Relaxed structures from a DFT study of interstitial H near the interface of nitrided SiO2 on 4H-SiC(11-20)

They can include metastable forms and reference structures, such as a clean host or a free molecule. Learned potentials proposed many of the starting structures, and made any amorphous part.

A periodic cell (C68H5N12O60Si107, charge -1), relaxed in r2SCAN:
252
Lattice="10.6618 0 0 0 10.0772 0 0.2082 1.0451 27.3764" pbc="T T T"
Si 2.707 0.265 0.578
C 2.695 2.242 0.65
Si 7.983 0.433 0.718
Si 0.951 2.944 0.666
Si 9.936 5.449 0.677
Si 0.952 7.931 0.734
Si 6.181 7.865 0.717
C 6.278 9.731 0.714
Si 6.251 2.893 0.787
Si 4.578 5.328 0.783
N 1.021 9.673 0.845
N 7.845 2.189 0.906
N 6.205 4.647 0.906
N 0.856 4.712 0.855
N 4.627 7.073 0.924
N 10.007 7.199 0.884
C 0.027 2.182 2.148
C 8.924 4.717 2.125
C 8.959 9.753 2.15
Si 0.087 0.287 2.151
Si 5.353 0.305 2.212
Si 3.567 2.811 2.229
Si 8.902 2.821 2.172
C 3.577 4.706 2.242
Si 1.813 5.338 2.197
Si 7.155 5.335 2.199
C 1.868 7.216 2.204
C 7.201 7.221 2.162
Si 3.639 7.824 2.199
Si 8.977 7.853 2.168
C 3.608 9.718 2.195
C 5.336 2.196 2.26
Si 2.718 0.266 3.728
Si 8.067 0.294 3.728
Si 0.913 2.8 3.726
C 0.929 4.696 3.75
Si 9.816 5.332 3.72
C 9.828 7.233 3.746
Si 0.956 7.849 3.739
Si 6.294 7.849 3.733
C 0.932 9.739 3.748
C 6.288 9.74 3.743
C 2.686 2.169 3.757
C 8.056 2.198 3.755
Si 6.262 2.813 3.765
C 6.278 4.708 3.768
Si 4.489 5.334 3.766
C 4.513 7.229 3.773
Si 0.057 0.284 5.28
Si 5.39 0.282 5.276
C 0.043 2.179 5.286
C 5.376 2.179 5.3
Si 3.593 2.796 5.284
Si 8.934 2.805 5.287
C 3.6 4.688 5.3
C 8.935 4.696 5.276
Si 1.823 5.32 5.28
Si 7.16 5.328 5.289
C 1.838 7.217 5.285
C 7.173 7.221 5.283
Si 3.618 7.846 5.29
Si 8.948 7.845 5.279
C 3.61 9.732 5.293
C 8.943 9.733 5.281
Si 2.721 0.28 6.824
Si 8.053 0.281 6.816
C 2.712 2.174 6.836
C 8.044 2.177 6.834
Si 0.936 2.797 6.818
Si 6.266 2.8 6.825
C 0.939 4.686 6.827
C 6.271 4.69 6.833
Si 4.493 5.318 6.827
Si 9.828 5.32 6.813
C 4.502 7.213 6.836
C 9.834 7.214 6.823
Si 0.949 7.838 6.815
Si 6.279 7.839 6.813
C 0.944 9.726 6.833
C 6.276 9.727 6.822
C 5.378 2.172 8.363
C 10.711 2.168 8.365
Si 3.602 2.794 8.368
Si 8.935 2.792 8.366
C 3.605 4.683 8.369
C 8.938 4.682 8.361
Si 1.829 5.313 8.357
Si 7.163 5.316 8.359
C 1.839 7.208 8.355
C 7.171 7.21 8.352
Si 3.615 7.834 8.364
Si 8.947 7.832 8.352
C 3.609 9.723 8.372
C 8.943 9.722 8.362
Si 5.386 10.355 8.351
Si 10.719 10.351 8.369
C 2.711 2.165 9.919
C 8.043 2.165 9.914
Si 0.931 2.783 9.903
Si 6.265 2.793 9.892
C 0.939 4.673 9.899
C 6.274 4.681 9.901
Si 4.499 5.311 9.897
Si 9.824 5.305 9.897
C 4.511 7.208 9.907
C 9.84 7.2 9.891
Si 0.957 7.824 9.888
Si 6.288 7.83 9.885
C 0.947 9.714 9.925
C 6.279 9.718 9.885
Si 2.723 10.346 9.912
Si 8.056 10.348 9.898
C 5.383 2.172 11.427
C 10.705 2.154 11.445
C 3.621 4.682 11.438
C 8.926 4.666 11.448
Si 1.835 5.292 11.426
Si 7.153 5.31 11.435
C 1.851 7.199 11.415
C 7.18 7.207 11.419
Si 3.632 7.824 11.447
Si 8.967 7.824 11.424
C 8.942 9.716 11.444
Si 5.4 10.347 11.412
Si 3.593 2.789 11.455
Si 8.921 2.771 11.461
C 3.612 9.721 11.461
Si 10.719 10.333 11.473
C 8.021 2.146 13.043
C 2.668 2.163 13.039
Si 0.892 2.74 13.011
Si 6.253 2.79 12.981
C 0.935 4.645 12.977
C 6.269 4.68 13.016
Si 4.484 5.309 12.996
Si 9.848 5.303 12.956
C 4.556 7.192 13.014
C 9.89 7.191 12.96
Si 0.998 7.808 12.97
Si 6.322 7.816 12.975
C 6.294 9.712 12.952
Si 8.071 10.317 13.009
Si 2.708 10.355 13.007
C 0.953 9.696 13.075
N 2.015 7.123 14.238
N 10.578 2.019 14.329
N 5.228 2.157 14.261
N 3.496 4.641 14.314
N 7.323 7.151 14.281
Si 1.886 5.387 14.409
Si 8.938 7.831 14.44
N 9.01 9.595 14.35
Si 5.348 10.469 14.37
Si 8.995 2.781 14.537
Si 3.644 2.887 14.463
C 9.005 4.684 14.545
Si 7.246 5.39 14.463
Si 3.592 7.833 14.477
C 3.651 9.7 14.487
Si 10.602 10.34 14.557
H 3.144 10.055 15.394
O 6.348 10.106 15.576
O 0.927 5.168 15.731
H 8.415 2.29 15.807
O 6.474 4.905 15.802
O 9.645 7.119 15.752
Si 9.986 5.508 15.918
O 4.186 7.298 15.894
O 3.136 2.517 15.983
O 0.45 9.882 16.064
O 4.169 4.652 17.131
Si 5.755 5.012 17.226
Si 6.395 9.967 17.154
Si 3.342 3.292 17.409
O 9.559 5.049 17.41
Si 4.647 7.551 17.419
O 5.127 9.082 17.608
O 7.754 9.239 17.565
Si 0.542 9.905 17.699
O 6.441 1.359 17.773
O 5.862 6.532 17.75
O 0.453 1.369 18.142
O 1.912 3.537 18.088
O 6.419 3.951 18.241
O 1.941 9.301 18.231
O 4.236 2.45 18.477
O 3.45 7.25 18.458
O 10.072 9.082 18.527
Si 5.841 2.513 18.704
Si 0.973 2.603 19.026
Si 9.897 4.956 18.99
Si 8.523 9.2 18.981
O 0.48 5.937 19.35
Si 2.744 8.414 19.328
O 10.316 3.453 19.407
O 7.92 7.944 19.792
O 8.645 5.427 19.907
O 8.252 10.517 19.887
O 3.92 9.281 20.002
O 6.302 2.261 20.213
O 1.848 2.134 20.292
O 1.827 7.798 20.514
Si 0.698 6.681 20.781
Si 8.474 6.797 20.778
Si 7.193 1.106 20.925
O 9.944 7.335 21.227
Si 4.55 9.682 21.433
O 6.136 10.042 21.392
O 3.74 0.93 21.842
Si 2.356 1.749 21.771
O 1.043 5.606 21.95
O 7.527 6.56 22.048
O 8.053 1.818 22.09
O 1.152 0.883 22.428
O 4.315 8.427 22.41
O 9.683 3.954 22.523
O 2.68 3.056 22.671
O 7.024 4.11 22.823
Si 8.327 3.153 22.97
Si 10.805 4.967 23.156
Si 6.849 5.666 23.238
O 5.304 6.141 23.384
Si 4.865 7.68 23.736
O 10.072 6.145 23.952
Si 0.997 10.645 24.02
O 6.233 8.41 24.138
Si 2.296 3.198 24.247
O 1.074 4.254 24.248
O 1.639 9.207 24.283
O 10.107 10.666 24.417
O 8.553 2.716 24.514
O 7.61 5.83 24.671
O 1.747 1.779 24.788
O 3.777 7.796 24.904
O 8.784 8.13 24.916
O 7.538 10.432 24.923
H 1.528 6.784 24.957
Si 9.014 6.541 25.092
Si 8.852 1.262 25.157
O 3.501 3.735 25.153
Si 2.208 8.038 25.249
Si 7.36 8.857 25.174
O 9.503 6.141 26.582
O 9.094 1.3 26.744
Si 4.004 3.994 26.668
O 6.961 8.408 26.663
O 3.678 10.885 26.702
O 5.578 3.52 26.843
H 0.428 3.657 26.803
O 1.882 8.423 26.776
O 4.101 5.643 26.861
H 5.873 11.096 27.232

A periodic cell (C68H5N12O60Si107, net moment 1 μB), relaxed in r2SCAN:
252
Lattice="10.6618 0 0 0 10.0772 0 0.2082 1.0451 27.3764" pbc="T T T"
Si 2.644 0.149 0.605
C 2.734 2.108 0.558
Si 0.956 2.765 0.636
Si 8.011 0.407 0.728
Si 9.851 5.432 0.678
Si 6.193 7.821 0.715
C 6.298 9.694 0.701
Si 6.265 2.856 0.789
N 0.899 4.668 0.774
Si 4.589 5.286 0.783
Si 0.922 7.847 0.782
N 1.001 9.602 0.845
N 7.854 2.159 0.908
N 6.209 4.611 0.891
N 4.616 7.039 0.904
N 9.986 7.154 0.894
C 0.037 2.133 2.125
C 8.934 4.674 2.11
C 3.619 9.659 2.13
Si 0.071 0.237 2.176
Si 5.376 0.267 2.205
C 5.347 2.148 2.246
Si 3.584 2.743 2.209
Si 8.909 2.781 2.19
C 3.59 4.637 2.219
Si 7.155 5.293 2.201
C 1.868 7.163 2.221
C 7.197 7.177 2.154
Si 3.646 7.76 2.219
Si 8.963 7.816 2.197
C 8.957 9.709 2.156
Si 1.867 5.304 2.291
Si 2.717 0.221 3.718
Si 8.066 0.256 3.741
C 2.689 2.121 3.728
C 8.061 2.155 3.749
Si 0.904 2.758 3.728
C 0.923 4.643 3.733
Si 9.815 5.276 3.731
C 9.825 7.185 3.747
Si 6.293 7.803 3.741
C 0.934 9.695 3.739
C 6.284 9.693 3.73
Si 6.271 2.769 3.768
C 6.29 4.663 3.758
Si 4.491 5.28 3.771
C 4.514 7.175 3.766
Si 0.952 7.806 3.765
Si 0.057 0.246 5.288
Si 5.392 0.244 5.277
C 0.05 2.135 5.278
C 5.381 2.137 5.287
Si 3.601 2.755 5.284
Si 8.943 2.771 5.284
C 3.604 4.641 5.289
C 8.937 4.657 5.273
Si 1.832 5.281 5.275
Si 7.166 5.288 5.297
C 1.835 7.175 5.288
C 7.171 7.181 5.275
Si 3.614 7.801 5.292
Si 8.945 7.805 5.29
C 3.611 9.689 5.265
C 8.943 9.693 5.277
C 2.714 2.135 6.821
C 8.049 2.143 6.825
Si 0.941 2.761 6.819
Si 6.268 2.767 6.825
C 0.942 4.649 6.815
C 6.273 4.653 6.826
Si 4.495 5.273 6.829
Si 9.828 5.286 6.817
C 4.5 7.174 6.826
C 9.834 7.178 6.82
Si 0.947 7.8 6.825
Si 6.277 7.803 6.816
C 0.946 9.688 6.828
C 6.275 9.691 6.813
Si 2.72 10.321 6.818
Si 8.053 10.325 6.821
C 7.169 7.178 8.347
C 5.381 2.139 8.356
C 10.713 2.137 8.358
Si 3.605 2.764 8.362
Si 8.938 2.763 8.368
C 8.94 4.65 8.356
C 3.605 4.651 8.363
Si 1.83 5.28 8.358
Si 7.166 5.285 8.357
C 1.838 7.175 8.353
Si 3.613 7.801 8.365
Si 8.944 7.801 8.355
C 3.609 9.691 8.359
C 8.943 9.69 8.358
Si 5.386 10.324 8.351
Si 10.719 10.322 8.372
C 2.712 2.138 9.912
C 8.043 2.138 9.909
Si 0.931 2.758 9.902
Si 6.267 2.766 9.891
C 0.939 4.646 9.895
C 6.274 4.655 9.896
Si 4.497 5.284 9.896
Si 9.825 5.274 9.897
C 4.509 7.18 9.903
C 9.838 7.172 9.887
Si 0.955 7.797 9.89
Si 6.286 7.803 9.884
C 0.947 9.687 9.922
C 6.279 9.691 9.881
Si 2.723 10.319 9.908
Si 8.056 10.322 9.899
C 10.705 2.131 11.441
C 5.382 2.15 11.423
C 8.924 4.643 11.445
C 3.62 4.659 11.435
Si 1.834 5.269 11.425
Si 7.151 5.288 11.435
C 1.849 7.177 11.414
C 7.178 7.184 11.415
Si 3.63 7.802 11.446
Si 8.965 7.801 11.423
C 8.941 9.693 11.441
Si 5.399 10.326 11.412
Si 8.921 2.749 11.459
Si 3.593 2.767 11.455
C 3.612 9.698 11.455
Si 10.718 10.311 11.474
C 2.667 2.146 13.039
C 8.02 2.128 13.04
Si 0.891 2.723 13.009
Si 6.251 2.773 12.979
C 0.931 4.627 12.975
C 6.266 4.663 13.015
Si 4.482 5.291 12.995
Si 9.844 5.285 12.955
C 4.553 7.174 13.014
C 9.888 7.172 12.956
Si 0.996 7.79 12.971
Si 6.319 7.799 12.973
C 6.294 9.694 12.952
Si 2.706 10.339 13.004
Si 8.071 10.3 13.008
C 0.952 9.678 13.077
N 2.014 7.108 14.239
N 10.576 2.006 14.326
N 5.225 2.144 14.259
N 3.493 4.628 14.314
N 7.323 7.14 14.276
N 9.01 9.581 14.349
Si 1.882 5.372 14.409
Si 8.937 7.818 14.435
Si 5.347 10.458 14.369
Si 8.991 2.766 14.535
Si 3.643 2.875 14.466
C 8.998 4.669 14.544
Si 7.242 5.38 14.461
Si 3.589 7.823 14.477
C 3.651 9.688 14.482
Si 10.599 10.33 14.56
H 3.14 10.044 15.387
O 6.346 10.116 15.583
O 0.919 5.155 15.73
O 9.643 7.111 15.748
H 8.412 2.273 15.805
O 6.464 4.927 15.807
Si 9.979 5.5 15.911
O 4.182 7.32 15.908
O 3.143 2.521 15.997
O 0.443 9.895 16.079
O 4.155 4.68 17.132
Si 5.739 5.045 17.227
Si 6.397 10.012 17.162
Si 3.335 3.318 17.412
O 9.536 5.051 17.406
Si 4.641 7.591 17.429
O 5.143 9.114 17.633
O 7.78 9.332 17.584
Si 0.533 9.968 17.709
O 6.419 1.405 17.783
O 5.843 6.56 17.768
O 0.39 1.439 18.124
O 1.902 3.574 18.089
O 6.407 3.994 18.252
O 1.958 9.431 18.262
O 4.22 2.496 18.507
O 3.431 7.331 18.469
O 10.085 9.14 18.572
Si 5.828 2.56 18.714
Si 0.943 2.655 19.012
Si 9.871 5.014 18.984
Si 8.53 9.277 19.005
O 0.431 6.037 19.313
Si 2.744 8.505 19.337
O 10.319 3.531 19.447
O 7.892 8.017 19.79
O 8.616 5.481 19.909
O 8.265 10.581 19.944
O 3.935 9.32 20.064
O 6.301 2.323 20.227
O 1.806 2.144 20.279
O 1.785 7.904 20.5
Si 0.661 6.78 20.736
Si 8.432 6.858 20.763
Si 7.205 1.197 20.96
O 9.9 7.39 21.235
Si 4.558 9.779 21.475
O 6.145 10.138 21.46
Si 2.348 1.825 21.75
O 3.749 1.043 21.85
O 1.042 5.702 21.896
O 7.458 6.63 22.026
O 8.055 1.954 22.12
O 1.183 0.954 22.479
O 4.29 8.584 22.534
O 2.634 3.163 22.626
O 9.684 4.108 22.643
O 7 4.216 22.922
Si 8.322 3.273 23.029
Si 0.183 5.148 23.154
Si 6.831 5.792 23.274
O 5.295 6.3 23.542
Si 4.922 7.873 23.834
O 10.182 6.365 23.962
O 6.364 8.535 24.07
Si 1.013 10.835 24.073
Si 2.312 3.384 24.194
O 1.199 4.542 24.254
O 10.121 10.732 24.43
O 1.871 9.565 24.547
O 8.571 2.796 24.566
O 7.682 5.98 24.652
O 1.652 2.048 24.823
O 8.871 8.266 25.02
O 7.547 10.53 25.012
O 3.595 3.748 25.092
Si 9.084 6.669 25.082
O 3.972 8.183 25.125
Si 8.881 1.341 25.191
Si 7.416 8.942 25.197
Si 2.83 9.14 25.774
Si 4.048 3.986 26.623
O 9.543 6.141 26.551
O 6.915 8.399 26.628
O 3.38 10.449 26.619
O 9.163 1.325 26.776
O 5.602 3.488 26.822
H 0.425 3.608 26.755
O 1.87 8.317 26.806
O 4.069 5.624 26.855
H 5.967 11.087 27.187
H 1.621 6.064 27.329

A periodic cell (C68H5N12O60Si107, charge -1), relaxed in r2SCAN:
252
Lattice="10.6618 0 0 0 10.0772 0 0.2082 1.0451 27.3764" pbc="T T T"
Si 10.097 5.492 0.306
Si 2.668 0.201 0.612
C 2.752 2.14 0.582
Si 8.029 0.415 0.742
Si 0.974 2.888 0.668
Si 6.201 7.825 0.719
C 6.317 9.699 0.713
Si 6.29 2.871 0.786
Si 4.602 5.296 0.8
Si 0.955 7.884 0.797
N 7.868 2.158 0.922
N 0.931 4.607 0.886
N 6.215 4.615 0.918
N 4.63 7.048 0.931
N 10.026 7.215 0.875
N 1.039 9.646 0.867
C 8.979 4.693 2.112
C 7.223 7.182 2.149
C 3.637 9.668 2.142
Si 0.089 0.259 2.182
Si 5.393 0.275 2.21
C 0.056 2.134 2.154
Si 3.603 2.762 2.215
Si 8.936 2.833 2.169
C 3.597 4.655 2.242
Si 1.821 5.274 2.21
Si 7.226 5.286 2.183
C 1.88 7.164 2.247
Si 3.65 7.759 2.224
Si 9.005 7.801 2.167
C 8.979 9.713 2.166
C 5.366 2.157 2.254
Si 2.732 0.229 3.716
Si 8.089 0.266 3.733
C 2.709 2.128 3.74
Si 0.931 2.768 3.728
Si 9.828 5.285 3.686
Si 6.318 7.805 3.727
C 6.305 9.7 3.738
C 8.082 2.163 3.755
Si 6.295 2.784 3.764
C 0.949 4.656 3.768
C 6.304 4.675 3.764
Si 4.517 5.284 3.768
C 4.534 7.186 3.781
C 9.844 7.193 3.754
Si 0.965 7.799 3.765
C 0.954 9.695 3.754
Si 5.41 0.25 5.272
Si 0.073 0.251 5.286
C 0.064 2.143 5.288
C 5.396 2.145 5.296
Si 3.615 2.763 5.278
Si 8.952 2.778 5.286
C 3.618 4.652 5.303
C 8.958 4.664 5.28
Si 1.838 5.282 5.289
Si 7.184 5.29 5.286
C 1.856 7.181 5.305
C 7.19 7.187 5.283
Si 3.634 7.806 5.296
Si 8.965 7.807 5.28
C 3.629 9.696 5.275
C 8.96 9.698 5.285
C 2.729 2.143 6.83
C 8.062 2.147 6.836
Si 0.952 2.768 6.82
Si 6.285 2.772 6.824
C 0.955 4.655 6.837
C 6.288 4.66 6.835
Si 4.511 5.286 6.829
Si 9.842 5.289 6.813
C 4.518 7.183 6.841
C 9.849 7.184 6.829
Si 0.963 7.806 6.826
Si 6.295 7.808 6.812
C 0.961 9.695 6.838
C 6.291 9.697 6.82
Si 2.736 10.327 6.816
Si 8.069 10.33 6.817
Si 5.401 10.329 8.349
C 0.064 2.142 8.368
C 5.393 2.146 8.363
Si 3.616 2.768 8.367
Si 8.948 2.768 8.368
C 3.619 4.657 8.372
C 8.952 4.657 8.366
Si 1.842 5.286 8.363
Si 7.177 5.29 8.361
C 1.852 7.182 8.366
C 7.184 7.184 8.355
Si 3.627 7.808 8.368
Si 8.96 7.806 8.355
C 3.623 9.697 8.368
C 8.956 9.696 8.366
Si 0.071 10.326 8.372
C 2.723 2.143 9.92
C 8.054 2.144 9.917
Si 0.943 2.762 9.906
Si 6.277 2.772 9.893
C 0.95 4.651 9.906
C 6.285 4.66 9.905
Si 4.51 5.289 9.9
Si 9.835 5.283 9.901
C 4.522 7.187 9.914
C 9.851 7.179 9.897
Si 0.968 7.803 9.895
Si 6.299 7.809 9.886
C 0.958 9.693 9.93
C 6.29 9.697 9.886
Si 2.735 10.324 9.91
Si 8.068 10.327 9.899
C 10.714 2.137 11.448
C 5.392 2.156 11.43
C 3.629 4.665 11.443
Si 1.843 5.275 11.433
Si 7.161 5.293 11.439
C 1.86 7.182 11.424
C 7.188 7.19 11.423
Si 8.976 7.807 11.427
C 8.95 9.699 11.447
Si 5.409 10.331 11.413
Si 3.603 2.773 11.458
Si 8.93 2.754 11.464
C 8.934 4.649 11.454
Si 3.641 7.807 11.453
C 3.621 9.704 11.462
Si 10.727 10.316 11.476
C 8.028 2.134 13.047
C 2.674 2.151 13.044
Si 0.899 2.729 13.014
Si 6.259 2.778 12.984
C 0.939 4.633 12.984
C 6.275 4.668 13.023
Si 4.49 5.297 13.001
Si 9.852 5.29 12.962
C 4.563 7.179 13.027
C 9.897 7.178 12.964
Si 1.004 7.795 12.976
Si 6.329 7.805 12.978
C 6.301 9.7 12.955
Si 2.713 10.343 13.006
Si 8.079 10.306 13.011
C 0.959 9.684 13.083
N 2.02 7.113 14.247
N 10.583 2.012 14.333
N 5.232 2.148 14.265
N 3.5 4.632 14.32
N 7.331 7.146 14.283
Si 1.889 5.377 14.415
Si 8.945 7.824 14.44
N 9.016 9.586 14.353
Si 5.351 10.461 14.369
Si 8.999 2.772 14.542
Si 3.649 2.879 14.471
Si 7.247 5.386 14.469
Si 3.595 7.828 14.487
C 3.654 9.693 14.485
C 9.005 4.676 14.554
Si 10.605 10.335 14.565
H 3.147 10.051 15.391
O 6.34 10.102 15.585
O 0.927 5.161 15.737
H 8.421 2.278 15.812
O 6.458 4.938 15.811
O 9.653 7.119 15.753
Si 9.987 5.508 15.922
O 4.17 7.329 15.926
O 3.141 2.524 15.999
O 0.442 9.899 16.084
O 4.145 4.681 17.134
Si 5.73 5.048 17.23
Si 6.388 10.01 17.165
Si 3.325 3.318 17.418
O 9.549 5.068 17.417
Si 4.628 7.593 17.451
O 5.135 9.116 17.646
O 7.773 9.334 17.574
Si 0.525 9.957 17.717
O 6.404 1.41 17.765
O 5.832 6.561 17.776
O 0.397 1.425 18.143
O 1.89 3.567 18.089
O 6.399 3.993 18.247
O 1.94 9.398 18.26
O 4.212 2.497 18.509
O 3.424 7.321 18.493
O 10.069 9.126 18.564
Si 5.822 2.558 18.712
Si 0.935 2.652 19.028
Si 9.864 5.013 19.001
Si 8.515 9.264 19.001
O 10.298 3.518 19.435
O 0.426 6.019 19.363
Si 2.717 8.49 19.36
O 7.862 8.001 19.763
O 8.597 5.477 19.903
O 8.257 10.57 19.934
O 3.898 9.329 20.065
O 6.302 2.316 20.216
O 1.796 2.169 20.3
O 1.754 7.897 20.521
Si 0.62 6.784 20.786
Si 8.391 6.853 20.76
Si 7.194 1.182 20.955
O 9.85 7.41 21.231
O 6.129 10.121 21.423
Si 4.536 9.795 21.471
O 3.766 1.085 21.82
Si 2.35 1.848 21.774
O 0.969 5.737 21.971
O 7.395 6.612 21.991
O 8.032 1.928 22.118
O 1.206 0.951 22.495
O 4.254 8.619 22.535
O 2.637 3.18 22.648
O 9.68 4.039 22.619
O 6.978 4.203 22.879
Si 8.296 3.254 23.026
Si 10.778 5.113 23.213
Si 6.753 5.778 23.245
O 5.214 6.312 23.464
Si 4.913 7.891 23.819
O 6.379 8.516 24.011
O 10.008 6.218 24.055
Si 1.026 10.84 24.098
Si 2.31 3.403 24.224
O 1.183 4.538 24.27
O 10.129 10.728 24.427
O 8.536 2.773 24.559
O 7.514 5.974 24.647
O 1.91 9.594 24.575
O 1.647 2.063 24.834
O 7.561 10.492 24.981
O 3.6 3.762 25.106
O 8.828 8.176 25.067
O 4.028 8.255 25.131
Si 8.876 1.321 25.19
Si 8.932 6.557 25.206
Si 7.402 8.906 25.181
Si 2.902 9.222 25.802
H 0.356 6.927 26.412
Si 4.058 4.009 26.641
O 6.829 8.421 26.6
O 3.446 10.569 26.6
O 9.036 5.965 26.712
O 9.155 1.317 26.771
O 5.612 3.486 26.834
H 0.44 3.61 26.808
O 4.133 5.636 26.858
O 2.029 8.435 26.888
H 5.986 11.097 27.202
